Relaxed point defects in N15Zr20Al6 (Amm2)

Each is one defect in a periodic cell, named by the atoms that it adds and removes. Nearby atoms may have rearranged, and its site needn't be the most stable one. Unless it was free, the lattice is the bulk crystal's, which may come from another functional.

One Al vacancy (Al17N45Zr60), relaxed in PBEsol:
122
Lattice="0 9.6157 0 -12.7136 0 0 0 -24.0392 13.9124" pbc="T T T"
N 0 0 0.002
N 0 3.206 0.004
N 0 6.409 0.004
Zr -11.266 -1.603 0.93
Zr -1.448 -1.603 0.93
Zr -11.266 1.603 0.93
Zr -1.448 1.603 0.93
Zr -11.258 4.808 0.926
Zr -1.456 4.808 0.926
Al -6.357 0 1.53
Al -6.357 2.917 1.485
Al -6.357 6.699 1.485
N -9.986 3.205 1.846
N -2.727 3.205 1.846
N -9.986 6.411 1.846
N -2.727 6.411 1.846
N -10.011 0 1.867
N -2.702 0 1.867
Zr -8.643 4.808 2.746
Zr -4.071 4.808 2.746
Zr -8.668 -1.594 2.783
Zr -4.045 -1.594 2.783
N 0 -1.605 2.78
Zr -8.668 1.594 2.783
Zr -4.045 1.594 2.783
N 0 1.605 2.78
N 0 4.808 2.779
Zr -11.255 -3.206 3.702
Zr -1.458 -3.206 3.702
Zr -11.259 0 3.713
Zr -1.454 0 3.713
Zr -11.255 3.206 3.702
Zr -1.458 3.206 3.702
Al -6.357 -6.342 4.049
Al -6.357 -3.274 4.049
Al -6.357 0 4.105
N -9.972 -4.808 4.6
N -2.742 -4.808 4.6
N -9.984 -1.601 4.627
N -2.729 -1.601 4.627
N -9.984 1.601 4.627
N -2.729 1.601 4.627
N 0 -6.412 5.549
N 0 -3.203 5.549
Zr -8.747 -9.616 5.604
Zr -3.966 -9.616 5.604
Zr -8.754 -6.41 5.579
Zr -3.96 -6.41 5.579
Zr -8.754 -3.206 5.579
Zr -3.96 -3.206 5.579
N 0 0 5.557
Zr -11.269 -8.014 6.488
Al -6.357 -7.95 6.5
Zr -1.444 -8.014 6.488
Zr -11.272 -4.808 6.474
Al -6.357 -4.808 6.536
Zr -1.441 -4.808 6.474
Al -6.357 -1.665 6.5
Zr -11.269 -1.602 6.488
Zr -1.444 -1.602 6.488
N -10.008 -12.812 7.424
N -2.706 -12.812 7.424
N -9.998 -9.616 7.444
N -2.716 -9.616 7.444
N -10.008 -6.42 7.424
N -2.706 -6.42 7.424
N 0 -11.214 8.34
N 0 -8.018 8.34
Zr -8.761 -4.808 8.333
Zr -3.953 -4.808 8.333
N 0 -4.808 8.329
Zr -8.712 -11.229 8.369
Zr -4.001 -11.229 8.369
Zr -8.712 -8.002 8.369
Zr -4.001 -8.002 8.369
Al -6.357 -9.616 8.877
Al -6.357 -13.001 9.154
Al -6.357 -6.23 9.154
Zr -11.27 -12.822 9.263
Zr -1.443 -12.822 9.263
Zr -11.268 -9.616 9.272
Zr -1.446 -9.616 9.272
Zr -11.27 -6.409 9.263
Zr -1.443 -6.409 9.263
N -10.011 -17.618 10.201
N -2.703 -17.618 10.201
N -10.005 -14.424 10.191
N -2.708 -14.424 10.191
N -10.011 -11.229 10.201
N -2.703 -11.229 10.201
Zr -8.741 -19.231 11.137
Zr -3.972 -19.231 11.137
Al -6.357 -17.678 11.138
Zr -8.721 -16.019 11.117
Zr -3.993 -16.019 11.117
N 0 -16.029 11.118
Zr -8.721 -12.828 11.117
Zr -3.993 -12.828 11.117
N 0 -12.819 11.118
Al -6.357 -11.169 11.138
N 0 -9.616 11.121
Zr -11.273 -14.424 12.042
Zr -1.44 -14.424 12.042
Zr -11.273 -17.626 12.053
Zr -1.441 -17.626 12.053
Zr -11.273 -11.221 12.053
Zr -1.441 -11.221 12.053
N -10.029 -19.231 12.982
N -2.685 -19.231 12.982
N -10.037 -16.023 12.97
N -2.677 -16.023 12.97
Al -6.357 -15.781 12.967
Al -6.357 -13.066 12.967
N -10.037 -12.824 12.97
N -2.677 -12.824 12.97
Al -6.357 -19.231 13.433
Zr -8.739 -20.853 13.861
Zr -3.975 -20.853 13.861
Zr -8.739 -17.61 13.861
Zr -3.975 -17.61 13.861
Zr -8.778 -14.424 13.895
Zr -3.935 -14.424 13.895
